Relaxed structures: C2/c BiVO4(11-1) on P63mc ZnO(10-10)

2 cells of BiVO4(11-1) on 4 of ZnO(10-10), with [101] along [0001]; the film is strained by +2.2% and +1.6% in the plane and −1.6% along its normal. The learned potential PET-MAD placed the film on the substrate, for up to three pairs of terminations. DFT then relaxed up to 6 Å on each side of the interface, with the rest of the substrate held and the rest of the film rigid, and the same atoms of each slab alone.

The interface (16 Bi, 128 O, 16 V and 64 Zn atoms), relaxed in r2SCAN+rVV10:
224
Lattice="0 5.2019 0 -12.9282 0 0 0 0 53.76" pbc="T T F"
O -11.315 3.217 7.182
O -8.083 3.217 7.182
O -4.851 3.217 7.182
O -1.619 3.217 7.182
Zn -11.319 5.027 7.506
Zn -8.087 5.027 7.506
Zn -4.855 5.027 7.506
Zn -1.623 5.027 7.506
Zn -9.699 2.608 7.984
Zn -6.467 2.608 7.984
Zn -3.235 2.608 7.984
Zn -0.003 2.608 7.984
O -9.703 0.644 8.111
O -6.471 0.644 8.111
O -3.239 0.644 8.111
O -0.007 0.644 8.111
O -9.697 3.235 9.94
O -6.465 3.235 9.94
O -3.233 3.235 9.94
O -0.001 3.235 9.94
Zn -9.698 5.194 10.013
Zn -6.465 5.194 10.013
Zn -3.233 5.194 10.013
Zn -0.002 5.194 10.013
O -11.313 0.644 10.889
O -8.081 0.644 10.889
O -4.849 0.644 10.889
O -1.617 0.644 10.889
Zn -11.313 2.624 10.858
Zn -8.081 2.624 10.858
Zn -4.849 2.624 10.858
Zn -1.617 2.624 10.858
Zn -11.312 0.002 12.744
Zn -8.08 0.002 12.744
Zn -4.848 0.002 12.744
Zn -1.616 0.002 12.744
O -11.312 3.228 12.744
O -8.08 3.228 12.744
O -4.848 3.228 12.744
O -1.616 3.228 12.744
O -9.696 0.627 13.677
O -6.464 0.627 13.677
O -3.232 0.627 13.677
O 0 0.627 13.677
Zn -9.696 2.603 13.677
Zn -6.464 2.603 13.677
Zn -3.232 2.603 13.677
Zn 0 2.603 13.677
Zn -9.696 0.002 15.543
Zn -6.464 0.002 15.543
Zn -3.232 0.002 15.543
Zn 0 0.002 15.543
O -9.696 3.228 15.543
O -6.464 3.228 15.543
O -3.232 3.228 15.543
O 0 3.228 15.543
O -11.312 0.627 16.476
O -8.08 0.627 16.476
O -4.848 0.627 16.476
O -1.616 0.627 16.476
Zn -11.312 2.603 16.476
Zn -8.08 2.603 16.476
Zn -4.848 2.603 16.476
Zn -1.616 2.603 16.476
Zn -11.312 0.002 18.342
Zn -8.08 0.002 18.342
Zn -4.848 0.002 18.342
Zn -1.616 0.002 18.342
O -11.312 3.228 18.342
O -8.08 3.228 18.342
O -4.848 3.228 18.342
O -1.616 3.228 18.342
O -9.696 0.627 19.275
O -6.464 0.627 19.275
O -3.232 0.627 19.275
O 0 0.627 19.275
Zn -9.696 2.603 19.275
Zn -6.464 2.603 19.275
Zn -3.232 2.603 19.275
Zn 0 2.603 19.275
Zn -9.696 0.002 21.141
Zn -6.464 0.002 21.141
Zn -3.232 0.002 21.141
Zn 0 0.002 21.141
O -9.696 3.228 21.141
O -6.464 3.228 21.141
O -3.232 3.228 21.141
O 0 3.228 21.141
O -11.312 0.627 22.074
O -8.08 0.627 22.074
O -4.848 0.627 22.074
O -1.616 0.627 22.074
Zn -11.312 2.603 22.074
Zn -8.08 2.603 22.074
Zn -4.848 2.603 22.074
Zn -1.616 2.603 22.074
Zn -8.165 0.004 23.917
Zn -4.786 0.004 23.912
O -8.124 3.238 23.939
O -4.846 3.237 23.945
O -1.592 3.215 23.944
Zn -11.264 5.175 23.936
Zn -1.645 5.191 23.935
O -11.294 3.194 23.976
O -6.476 0.703 24.628
O -12.912 0.599 24.786
Zn -6.491 2.651 24.846
O -3.227 0.618 24.903
Zn -9.679 2.57 24.935
Zn -3.22 2.585 24.852
Zn 0.001 2.566 24.893
O -9.707 0.589 24.982
Zn -6.458 0.068 26.403
Zn -0.035 5.092 26.579
O -6.546 3.339 26.72
O -3.191 3.256 26.688
O -0.007 3.086 26.836
O -9.663 3.163 26.828
Zn -3.254 0.032 26.858
Zn -9.656 5.149 26.911
O -7.92 0.72 27.534
O -4.974 0.842 27.468
Zn -4.858 2.776 27.52
O -1.548 0.509 27.599
Zn -11.271 2.3 27.562
O -11.406 0.359 27.699
Zn -1.717 2.405 27.693
Zn -8.085 2.694 27.87
O -4.744 4.011 29.159
Bi -6.44 0.403 29.311
O -10.928 2.589 29.5
O -2.165 3.191 29.52
Bi -12.785 4.357 29.522
O -7.615 3.638 29.688
O -8.691 1.077 29.985
O -1.123 0.71 30.359
V -3.633 3.431 30.357
V -10.199 1.433 30.535
O -4.376 1.916 30.679
O -11.187 5.19 30.737
O -12.848 2.917 31.48
V -7.495 3.749 31.507
O -6.188 4.824 31.535
V -0.838 1.465 31.836
O -3.447 4.433 31.778
O -9.967 2.072 32.133
O -7.023 2.322 32.292
O -8.729 4.556 32.41
O -2.34 1.952 32.609
Bi -4.61 1.028 32.722
O -0.156 0.264 32.79
Bi -11.201 3.885 32.909
Bi -8.516 1.2 33.905
Bi -2.12 3.728 34.014
O -12.727 2.591 34.18
O -6.323 5.083 34.166
O -4.305 3.136 34.271
O -10.736 0.538 34.395
O -3.392 0.487 34.721
O -9.856 3.088 34.721
V -12.143 1.241 35.114
V -5.679 3.842 35.114
O -6.789 2.599 35.411
O -0.325 5.2 35.411
O -1.958 2.45 35.976
O -8.422 5.051 35.976
V -3.072 1.213 36.27
V -9.536 3.814 36.27
O -11.82 1.968 36.662
O -5.356 4.569 36.662
O -4.429 1.976 37.097
O -10.893 4.577 37.097
O -8.927 2.541 37.248
O -2.463 5.142 37.248
Bi -6.737 1.255 37.454
Bi -0.273 3.856 37.454
Bi -10.593 1.2 38.525
Bi -4.129 3.801 38.525
O -1.938 2.506 38.732
O -8.402 5.107 38.732
O -12.897 0.476 38.886
O -6.433 3.077 38.886
O -5.504 0.486 39.319
O -11.968 3.087 39.319
V -1.327 1.24 39.712
V -7.791 3.84 39.712
O -8.901 2.598 40.009
O -2.437 5.199 40.009
O -4.071 2.449 40.574
O -10.535 5.05 40.574
V -5.184 1.211 40.868
V -11.648 3.812 40.868
O -1.004 1.967 41.26
O -7.468 4.567 41.26
O -6.541 1.974 41.696
O -0.077 4.575 41.696
O -11.034 2.552 41.831
O -4.57 5.153 41.831
Bi -8.683 1.263 42.045
Bi -2.219 3.864 42.045
Bi -12.661 1.272 43.185
Bi -6.196 3.873 43.185
O -4.033 2.314 43.299
O -10.498 4.915 43.299
O -1.979 0.498 43.528
O -8.443 3.099 43.528
O -7.385 0.507 43.98
O -0.921 3.108 43.98
V -3.416 1.137 44.291
V -9.88 3.738 44.291
O -10.924 2.31 44.56
O -4.46 4.91 44.56
O -12.563 0.163 45.299
O -6.099 2.764 45.299
V -7.151 1.337 45.543
V -0.687 3.938 45.543
O -3.293 1.905 45.802
O -9.757 4.506 45.802
O -8.66 1.807 46.192
O -2.196 4.407 46.192
Bi -10.794 1.175 46.377
Bi -4.33 3.776 46.377
O -6.363 0.354 46.578
O -12.827 2.955 46.578

The strained slab of C2/c BiVO4(11-1) alone (16 Bi, 64 O and 16 V atoms), relaxed in r2SCAN+rVV10:
96
Lattice="0 5.2019 0 -12.9282 0 0 0 0 30.24" pbc="T T F"
O -4.485 4.731 6.549
O -10.95 2.129 6.55
Bi -6.489 1.314 6.745
Bi -0.025 3.915 6.744
O -8.639 0.684 6.94
O -2.175 3.285 6.939
O -1.081 0.577 7.307
O -7.546 3.178 7.308
V -10.155 1.137 7.578
V -3.69 3.739 7.578
O -4.737 2.303 7.81
O -11.201 4.904 7.81
O -6.386 0.18 8.554
O -12.85 2.781 8.554
V -0.959 1.343 8.821
V -7.423 3.943 8.822
O -9.948 1.965 9.146
O -3.484 4.566 9.145
O -2.399 1.969 9.593
O -8.863 4.569 9.594
O -0.334 0.165 9.807
O -6.798 2.766 9.808
Bi -4.645 1.189 9.934
Bi -11.11 3.789 9.935
Bi -8.614 1.201 11.083
Bi -2.15 3.802 11.082
O -12.733 2.505 11.266
O -6.269 5.106 11.266
O -10.731 0.516 11.479
O -4.267 3.117 11.479
O -3.388 0.486 11.845
O -9.852 3.087 11.845
V -12.139 1.24 12.239
V -5.674 3.841 12.239
O -6.785 2.598 12.536
O -0.321 5.199 12.536
O -1.954 2.449 13.101
O -8.418 5.05 13.101
V -3.067 1.211 13.395
V -9.531 3.812 13.395
O -11.816 1.967 13.787
O -5.352 4.568 13.787
O -4.425 1.974 14.222
O -10.889 4.575 14.222
O -8.923 2.54 14.372
O -2.458 5.141 14.372
Bi -6.733 1.254 14.578
Bi -0.269 3.855 14.578
Bi -10.588 1.198 15.65
Bi -4.124 3.799 15.65
O -1.933 2.505 15.857
O -8.397 5.106 15.857
O -12.893 0.475 16.011
O -6.429 3.075 16.011
O -5.5 0.485 16.444
O -11.964 3.085 16.444
V -1.323 1.238 16.837
V -7.787 3.839 16.837
O -8.897 2.597 17.134
O -2.433 5.198 17.134
O -4.066 2.448 17.699
O -10.53 5.049 17.699
V -5.18 1.21 17.993
V -11.644 3.811 17.993
O -1 1.965 18.385
O -7.464 4.566 18.385
O -6.537 1.973 18.82
O -0.073 4.574 18.82
O -11.03 2.551 18.955
O -4.566 5.152 18.955
Bi -8.679 1.262 19.17
Bi -2.215 3.862 19.17
Bi -12.656 1.27 20.31
Bi -6.192 3.871 20.31
O -4.029 2.312 20.423
O -10.493 4.913 20.423
O -1.975 0.497 20.653
O -8.439 3.098 20.653
O -7.38 0.506 21.105
O -0.916 3.107 21.105
V -3.412 1.136 21.415
V -9.876 3.737 21.415
O -10.92 2.308 21.685
O -4.456 4.909 21.685
O -12.559 0.161 22.423
O -6.095 2.762 22.423
V -7.147 1.336 22.668
V -0.683 3.937 22.668
O -3.289 1.904 22.926
O -9.753 4.505 22.926
O -8.656 1.805 23.317
O -2.192 4.406 23.317
Bi -10.79 1.173 23.502
Bi -4.325 3.774 23.502
O -6.359 0.353 23.703
O -12.823 2.954 23.703
